Relaxed crystal structures

Sc3NbC3 (Pm-3m), relaxed in r2SCAN:
{"group": "Pm-3m", "cell": {"a": 4.566}, "sites": [["Nb", "1a", 0, 0, 0], ["Sc", "3c", 0, 0.5, 0.5], ["C", "3d", 0.5, 0, 0]]}

Sc6Nb3C8 (P-31m), relaxed in r2SCAN:
{"group": "P-31m", "cell": {"a": 5.592, "c": 8.056}, "sites": [["Sc", "6k", 0.3516, 0, 0.1734], ["Nb", "1b", 0, 0, 0.5], ["Nb", "2d", "1/3", "2/3", 0.5], ["C", "2c", "1/3", "2/3", 0], ["C", "6k", 0.6682, 0, 0.3446]]}

Lu6Nb3C8 (P-31m), relaxed in r2SCAN:
{"group": "P-31m", "cell": {"a": 5.734, "c": 8.322}, "sites": [["Lu", "6k", 0.3466, 0, 0.1771], ["Nb", "1b", 0, 0, 0.5], ["Nb", "2d", "1/3", "2/3", 0.5], ["C", "2c", "1/3", "2/3", 0], ["C", "6k", 0.6672, 0, 0.351]]}

Ca6Nb10C15 (Im-3m), relaxed in r2SCAN:
{"group": "Im-3m", "cell": {"a": 9.238}, "sites": [["Ca", "12e", 0.2476, 0, 0], ["Nb", "8c", 0.25, 0.25, 0.25], ["Nb", "12d", 0.25, 0, 0.5], ["C", "6b", 0, 0.5, 0.5], ["C", "24h", 0, 0.2608, 0.2608]]}

Y6Nb3C8 (P-31m), relaxed in r2SCAN:
{"group": "P-31m", "cell": {"a": 5.851, "c": 8.599}, "sites": [["Y", "6k", 0.3452, 0, 0.1802], ["Nb", "1b", 0, 0, 0.5], ["Nb", "2d", "1/3", "2/3", 0.5], ["C", "2c", "1/3", "2/3", 0], ["C", "6k", 0.6666, 0, 0.3586]]}

Sc6Nb2C7 (Fm-3m), relaxed in r2SCAN:
{"group": "Fm-3m", "cell": {"a": 9.184}, "sites": [["Sc", "24e", 0.2603, 0, 0], ["Nb", "8c", 0.25, 0.25, 0.25], ["C", "4b", 0.5, 0.5, 0.5], ["C", "24d", 0, 0.25, 0.25]]}

Lu6Nb2C7 (Fm-3m), relaxed in r2SCAN:
{"group": "Fm-3m", "cell": {"a": 9.472}, "sites": [["Lu", "24e", 0.2576, 0, 0], ["Nb", "8c", 0.25, 0.25, 0.25], ["C", "4b", 0.5, 0.5, 0.5], ["C", "24d", 0, 0.25, 0.25]]}

Sc10Nb6C15 (Im-3m), relaxed in r2SCAN:
{"group": "Im-3m", "cell": {"a": 9.14}, "sites": [["Sc", "12e", 0.2587, 0, 0], ["Sc", "8c", 0.25, 0.25, 0.25], ["Nb", "12d", 0.25, 0, 0.5], ["C", "6b", 0, 0.5, 0.5], ["C", "24h", 0, 0.2548, 0.2548]]}

Sc6Nb2C7H (Fm-3m), relaxed in r2SCAN:
{"group": "Fm-3m", "cell": {"a": 9.169}, "sites": [["Sc", "24e", 0.2595, 0, 0], ["Nb", "8c", 0.25, 0.25, 0.25], ["C", "4b", 0.5, 0.5, 0.5], ["C", "24d", 0, 0.25, 0.25], ["H", "4a", 0, 0, 0]]}

Sc6Nb2C7 (P4332), relaxed in r2SCAN:
{"group": "P4_332", "cell": {"a": 9.263}, "sites": [["Sc", "24e", 0.1244, 0.1425, 0.3729], ["Nb", "8c", 0.3806, 0.3806, 0.3806], ["C", "4a", 0.125, 0.125, 0.125], ["C", "12d", 0.125, 0.382, 0.868], ["C", "12d", 0.125, 0.6207, 0.6293]]}

Sc6Nb2C7 (C2), relaxed in r2SCAN:
{"group": "I2", "cell": {"a": 7.304, "b": 7.163, "c": 7.41, "beta": 92.45}, "sites": [["Sc", "4c", 0.8015, 0.675, 0.0536], ["Sc", "4c", 0.2886, 0.0859, 0.9522], ["Sc", "4c", 0.0595, 0.9268, 0.2852], ["Nb", "4c", 0.9774, 0.3388, 0.777], ["C", "4c", 0.1344, 0.6088, 0.2447], ["C", "4c", 0.7573, 0.8849, 0.3181], ["C", "2b", 0.5, 0.772, 0], ["C", "2a", 0, 0.1205, 0], ["C", "2a", 0, 0.9187, 0]]}
